Relaxed point defects in Rb2SrBr4 (C2)

Each is one defect in a periodic cell, named by the atoms that it adds and removes. Nearby atoms may have rearranged, and its site needn't be the most stable one. Unless it was free, the lattice is the bulk crystal's, which may come from another functional.

One Br vacancy (Br31Rb16Sr8, charge +1), relaxed in r2SCAN:
55
Lattice="-13.43 0 0 -6.4716 9.5641 7.7717 6.4716 9.5641 -7.7717" pbc="T T T"
Br 3.725 8.812 -5.954
Br 0.253 11.125 -6.013
Br -4.88 9.89 -5.197
Rb 0.645 8.156 -4.499
Rb -6.137 12.9 -4.523
Rb 3.209 11.772 -3.944
Rb -3.458 7.046 -3.83
Rb -0.948 12.988 -3.394
Rb -7.549 8.202 -3.234
Br -8.817 5.19 -2.613
Br -1.965 9.933 -2.569
Br -9.012 14.643 -2.519
Br -3.923 4.039 -1.883
Br -0.447 6.383 -1.756
Br -3.964 13.6 -1.804
Br -10.663 9.114 -1.704
Br -7.136 11.16 -1.728
Br -0.381 15.844 -1.726
Br -11.645 2.875 -0.931
Br -4.915 7.656 -0.881
Br -4.929 17.189 -0.895
Sr -4.156 1.061 -0.559
Sr -10.902 5.838 -0.506
Sr -4.102 10.658 -0.511
Sr -10.876 15.76 -0.44
Rb -6.707 4.704 -0.083
Rb -0.024 0.039 0.005
Rb -6.781 14.295 -0.037
Rb -13.448 9.431 0.088
Sr -9.249 1.108 0.516
Sr -2.583 5.861 0.519
Sr -2.56 15.427 0.531
Sr -9.004 10.425 0.668
Br -1.638 12.427 0.838
Br -1.81 2.861 0.884
Br -8.475 7.473 0.925
Br -8.485 17.195 0.952
Br -9.814 13.376 1.281
Br -9.504 4.01 1.777
Br -12.964 6.334 1.812
Br -6.164 11.124 1.834
Br -12.953 15.948 1.837
Br -2.756 8.8 1.859
Br -4.719 5.075 2.54
Br -4.703 14.655 2.545
Br -11.337 9.907 2.566
Rb -5.852 8.107 3.288
Rb -12.61 12.944 3.303
Rb -10.003 6.978 3.894
Rb -16.609 11.813 3.854
Rb -7.28 12.94 4.536
Rb -14.046 8.091 4.564
Br -8.496 9.865 5.137
Br -17.138 8.931 5.956
Br -13.656 11.124 5.981

One Br vacancy (Br31Rb16Sr8, charge -1), relaxed in r2SCAN:
55
Lattice="-13.43 0 0 -6.4716 9.5641 7.7717 6.4716 9.5641 -7.7717" pbc="T T T"
Br 3.724 8.803 -5.951
Br 0.219 11.166 -6.016
Br -4.932 9.907 -5.188
Rb 0.583 8.209 -4.494
Rb -6.16 12.938 -4.495
Rb -3.505 6.967 -3.92
Rb -10.248 11.831 -3.671
Rb -7.544 8.151 -3.256
Rb -0.82 12.955 -3.217
Br -8.653 14.737 -2.654
Br -8.731 5.096 -2.604
Br -2.083 9.897 -2.626
Br -3.962 4.018 -1.807
Br -0.51 6.369 -1.781
Br -10.65 8.695 -1.824
Br -3.99 13.604 -1.807
Br -0.588 15.994 -1.799
Br -7.118 11.097 -1.733
Br -11.659 2.842 -0.94
Br -4.907 7.619 -0.905
Br -4.925 17.219 -0.9
Sr -10.961 15.174 -0.635
Sr -4.146 1.092 -0.494
Sr -10.864 5.841 -0.534
Sr -4.147 10.643 -0.524
Rb -13.357 9.671 -0.07
Rb -6.712 4.744 0.016
Rb -6.744 14.329 0.025
Rb 0.004 19.085 -0.017
Sr -9.277 1.045 0.509
Sr -2.54 5.866 0.535
Sr -9.309 10.677 0.526
Sr -2.571 15.435 0.528
Br -8.493 7.61 0.926
Br -1.814 12.436 0.903
Br -8.495 17.199 0.928
Br -1.822 2.843 0.962
Br -12.924 6.351 1.749
Br -12.946 15.929 1.748
Br -9.492 3.999 1.797
Br -2.708 8.817 1.788
Br -6.163 11.167 1.806
Br -9.476 13.578 1.855
Br -4.66 5.153 2.589
Br -11.403 9.865 2.636
Br -4.677 14.726 2.625
Rb -5.875 8.171 3.248
Rb -12.601 12.925 3.219
Rb -9.957 6.985 3.896
Rb -3.23 11.763 3.874
Rb -13.988 8.193 4.483
Rb -7.303 12.964 4.509
Br -8.525 9.945 5.173
Br -17.144 8.777 5.938
Br -13.679 11.151 5.992

One Br vacancy (Br31Rb16Sr8, atomic moments summing to 0.2 μB), relaxed in r2SCAN:
55
Lattice="-13.43 0 0 -6.4716 9.5641 7.7717 6.4716 9.5641 -7.7717" pbc="T T T"
Br 0.226 11.136 -6.012
Br 3.721 8.804 -5.944
Br -4.912 9.907 -5.177
Rb 0.6 8.167 -4.504
Rb -6.151 12.937 -4.511
Rb -3.484 6.989 -3.888
Rb -10.261 11.809 -3.759
Rb -7.534 8.174 -3.265
Rb -0.846 12.972 -3.279
Br -8.769 5.141 -2.62
Br -2.031 9.91 -2.606
Br -8.764 14.705 -2.632
Br -3.945 4.027 -1.832
Br -0.486 6.367 -1.768
Br -10.644 8.816 -1.77
Br -3.969 13.597 -1.808
Br -0.522 15.959 -1.769
Br -7.15 11.132 -1.749
Br -11.651 2.855 -0.93
Br -4.911 7.639 -0.9
Br -4.928 17.21 -0.895
Sr -10.907 15.417 -0.576
Sr -4.149 1.085 -0.512
Sr -10.873 5.849 -0.525
Sr -4.127 10.648 -0.527
Rb -6.713 4.728 -0.033
Rb -13.391 9.581 -0.011
Rb -6.748 14.318 -0.023
Rb -0.01 19.125 0
Sr -9.274 1.069 0.518
Sr -2.556 5.862 0.532
Sr -2.564 15.434 0.532
Sr -9.173 10.555 0.571
Br -8.472 7.56 0.942
Br -1.746 12.433 0.884
Br -8.528 17.177 0.91
Br -1.829 2.847 0.954
Br -9.556 13.508 1.67
Br -9.484 4.003 1.794
Br -12.933 6.358 1.77
Br -2.727 8.815 1.811
Br -6.189 11.132 1.793
Br -12.935 15.935 1.77
Br -4.691 5.118 2.565
Br -11.366 9.888 2.595
Br -4.693 14.681 2.579
Rb -5.861 8.143 3.263
Rb -12.598 12.936 3.255
Rb -9.957 6.98 3.909
Rb -16.648 11.781 3.87
Rb -14.001 8.163 4.511
Rb -7.315 12.964 4.477
Br -8.516 9.922 5.166
Br -17.152 8.816 5.95
Br -13.681 11.148 5.991
